Relaxed surfaces of HfGe2 (Cmcm)

Miller indices refer to the conventional cell with roughly a = 3.8 Å, b = 15.0 Å, c = 3.8 Å. A slab's termination, or an adsorbate's site, needn't be the most stable one. Unless it was free, the lattice is the bulk crystal's, which may come from another functional.

A (021) slab with H added as an adsorbate (24 Ge, 1 H and 12 Hf atoms), relaxed in RPBE with the first 18 atoms held:
37
Lattice="7.7332 0 0 1.9333 8.4547 0 0 0 24.3536" pbc="T T F"
Ge 3.867 5.862 6.309
Ge 7.733 5.862 6.309
Ge 3.867 1.994 6.505
Ge 7.733 1.994 6.505
Hf 1.933 7.682 7.444
Hf 5.8 7.682 7.444
Hf 1.933 4.121 7.669
Hf 5.8 4.121 7.669
Ge 1.933 1.27 8.169
Ge 5.8 1.27 8.169
Ge 3.867 6.161 8.813
Ge 7.733 6.161 8.813
Ge 3.867 3.687 9.618
Ge 7.733 3.687 9.618
Ge 3.867 0.326 10.083
Ge 7.733 0.326 10.083
Hf 1.933 5.991 10.804
Hf 5.8 5.991 10.804
Hf 1.937 2.291 11.067
Hf 5.795 2.299 11.063
Ge 3.869 7.954 11.754
Ge 7.733 7.961 11.759
Ge 7.733 4.542 12.208
Ge 3.865 4.556 12.225
Ge 7.729 2.085 13.047
Ge 3.865 2.107 13.057
Ge 1.91 7.012 13.633
Ge 5.815 7.014 13.635
Hf 1.9 4.151 14.202
Hf 5.826 4.15 14.198
Hf 1.931 0.583 14.387
Hf 5.799 0.589 14.402
Ge 3.867 6.114 15.184
Ge 7.736 6.279 15.324
Ge 3.863 2.394 15.573
Ge 7.741 2.403 15.562
H 3.859 7.55 16.041

A (021) slab with H added as an adsorbate (24 Ge, 1 H and 12 Hf atoms), relaxed in RPBE with the first 18 atoms held:
37
Lattice="7.7332 0 0 1.9333 8.4547 0 0 0 24.3536" pbc="T T F"
Ge 3.867 5.862 6.309
Ge 7.733 5.862 6.309
Ge 3.867 1.994 6.505
Ge 7.733 1.994 6.505
Hf 1.933 7.682 7.444
Hf 5.8 7.682 7.444
Hf 1.933 4.121 7.669
Hf 5.8 4.121 7.669
Ge 1.933 1.27 8.169
Ge 5.8 1.27 8.169
Ge 3.867 6.161 8.813
Ge 7.733 6.161 8.813
Ge 3.867 3.687 9.618
Ge 7.733 3.687 9.618
Ge 3.867 0.326 10.083
Ge 7.733 0.326 10.083
Hf 1.933 5.991 10.804
Hf 5.8 5.991 10.804
Hf 1.933 2.299 11.063
Hf 5.799 2.302 11.062
Ge 3.863 7.956 11.776
Ge 7.734 7.961 11.775
Ge 3.863 4.597 12.245
Ge 7.734 4.573 12.194
Ge 7.731 2.089 13.049
Ge 3.864 2.17 13.104
Ge 5.792 6.999 13.649
Ge 1.935 7.011 13.713
Hf 1.853 4.179 14.176
Hf 5.872 4.172 14.168
Hf 1.976 0.591 14.38
Hf 5.756 0.601 14.392
Ge 7.712 6.312 15.333
Ge 3.891 6.278 15.356
H 3.859 0.951 15.563
Ge 7.735 2.378 15.555
Ge 3.863 2.778 15.699

A (021) slab with H added as an adsorbate (24 Ge, 1 H and 12 Hf atoms), relaxed in RPBE with the first 18 atoms held:
37
Lattice="7.7332 0 0 1.9333 8.4547 0 0 0 24.3536" pbc="T T F"
Ge 3.867 5.862 6.309
Ge 7.733 5.862 6.309
Ge 3.867 1.994 6.505
Ge 7.733 1.994 6.505
Hf 1.933 7.682 7.444
Hf 5.8 7.682 7.444
Hf 1.933 4.121 7.669
Hf 5.8 4.121 7.669
Ge 1.933 1.27 8.169
Ge 5.8 1.27 8.169
Ge 3.867 6.161 8.813
Ge 7.733 6.161 8.813
Ge 3.867 3.687 9.618
Ge 7.733 3.687 9.618
Ge 3.867 0.326 10.083
Ge 7.733 0.326 10.083
Hf 1.933 5.991 10.804
Hf 5.8 5.991 10.804
Hf 1.934 2.285 11.063
Hf 5.799 2.284 11.057
Ge 3.898 7.946 11.777
Ge 7.71 7.939 11.799
Ge 3.871 4.585 12.244
Ge 7.731 4.561 12.222
Ge 3.858 2.127 13.054
Ge 7.735 2.097 13.061
Ge 1.905 7.072 13.522
Ge 5.803 7.03 13.659
Hf 1.916 4.191 14.207
Hf 5.802 4.183 14.236
Hf 1.941 0.586 14.425
Hf 5.788 0.626 14.44
Ge 7.854 6.318 15.302
Ge 3.744 6.203 15.42
Ge 3.834 2.423 15.562
Ge 7.741 2.415 15.574
H 5.274 5.313 15.827

A (021) slab with Cl added as an adsorbate (1 Cl, 24 Ge and 12 Hf atoms), relaxed in RPBE with the first 18 atoms held:
37
Lattice="7.7332 0 0 1.9333 8.4547 0 0 0 24.3536" pbc="T T F"
Ge 3.867 5.862 6.309
Ge 7.733 5.862 6.309
Ge 3.867 1.994 6.505
Ge 7.733 1.994 6.505
Hf 1.933 7.682 7.444
Hf 5.8 7.682 7.444
Hf 1.933 4.121 7.669
Hf 5.8 4.121 7.669
Ge 1.933 1.27 8.169
Ge 5.8 1.27 8.169
Ge 3.867 6.161 8.813
Ge 7.733 6.161 8.813
Ge 3.867 3.687 9.618
Ge 7.733 3.687 9.618
Ge 3.867 0.326 10.083
Ge 7.733 0.326 10.083
Hf 1.933 5.991 10.804
Hf 5.8 5.991 10.804
Hf 1.903 2.293 11.09
Hf 5.827 2.29 11.089
Ge 3.855 7.961 11.79
Ge 7.742 7.954 11.784
Ge 3.867 4.522 12.126
Ge 7.731 4.524 12.194
Ge 3.863 2.038 13.028
Ge 7.734 2.212 13.306
Ge 1.938 6.974 13.579
Ge 5.792 7.011 13.631
Hf 2.074 4.196 14.143
Hf 5.661 4.21 14.131
Hf 1.883 0.544 14.499
Hf 5.844 0.534 14.465
Ge 3.883 6.252 15.262
Ge 7.712 6.259 15.366
Ge 3.879 2.343 15.521
Ge 7.726 3.735 15.937
Cl 7.717 0.693 16.348

A (021) slab with Cl added as an adsorbate (1 Cl, 24 Ge and 12 Hf atoms), relaxed in RPBE with the first 18 atoms held:
37
Lattice="7.7332 0 0 1.9333 8.4547 0 0 0 24.3536" pbc="T T F"
Ge 3.867 5.862 6.309
Ge 7.733 5.862 6.309
Ge 3.867 1.994 6.505
Ge 7.733 1.994 6.505
Hf 1.933 7.682 7.444
Hf 5.8 7.682 7.444
Hf 1.933 4.121 7.669
Hf 5.8 4.121 7.669
Ge 1.933 1.27 8.169
Ge 5.8 1.27 8.169
Ge 3.867 6.161 8.813
Ge 7.733 6.161 8.813
Ge 3.867 3.687 9.618
Ge 7.733 3.687 9.618
Ge 3.867 0.326 10.083
Ge 7.733 0.326 10.083
Hf 1.933 5.991 10.804
Hf 5.8 5.991 10.804
Hf 1.939 2.292 11.057
Hf 5.793 2.294 11.062
Ge 3.871 7.957 11.769
Ge 7.729 7.954 11.759
Ge 3.859 4.545 12.224
Ge 7.74 4.526 12.179
Ge 7.743 2.041 13.034
Ge 3.853 2.077 13.055
Ge 1.903 7.004 13.64
Ge 5.831 7.005 13.648
Hf 5.857 4.106 14.135
Hf 1.863 4.089 14.183
Hf 5.798 0.588 14.406
Hf 1.935 0.552 14.511
Ge 3.867 5.934 15.078
Ge 7.748 6.24 15.333
Ge 7.705 2.397 15.547
Ge 3.894 2.419 15.558
Cl 3.877 7.77 16.76

A (021) slab (24 Ge and 12 Hf atoms), relaxed in RPBE with the first 18 atoms held:
36
Lattice="7.7332 0 0 1.9333 8.4547 0 0 0 24.3536" pbc="T T F"
Ge 3.867 5.862 6.309
Ge 7.733 5.862 6.309
Ge 3.867 1.994 6.505
Ge 7.733 1.994 6.505
Hf 1.933 7.682 7.444
Hf 5.8 7.682 7.444
Hf 1.933 4.121 7.669
Hf 5.8 4.121 7.669
Ge 1.933 1.27 8.169
Ge 5.8 1.27 8.169
Ge 3.867 6.161 8.813
Ge 7.733 6.161 8.813
Ge 3.867 3.687 9.618
Ge 7.733 3.687 9.618
Ge 3.867 0.326 10.083
Ge 7.733 0.326 10.083
Hf 1.933 5.991 10.804
Hf 5.8 5.991 10.804
Hf 1.89 2.303 11.097
Hf 5.842 2.304 11.098
Ge 3.851 7.963 11.759
Ge 7.751 7.951 11.754
Ge 7.736 4.519 12.216
Ge 3.865 4.58 12.152
Ge 3.869 2.128 13.002
Ge 7.727 2.221 13.444
Ge 5.786 6.988 13.597
Ge 1.945 7.03 13.658
Hf 2.074 4.237 14.184
Hf 5.656 4.226 14.181
Hf 2.052 0.587 14.331
Hf 5.68 0.551 14.313
Ge 3.881 6.363 15.318
Ge 7.725 6.346 15.424
Ge 3.882 2.394 15.527
Ge 7.728 3.84 16.011
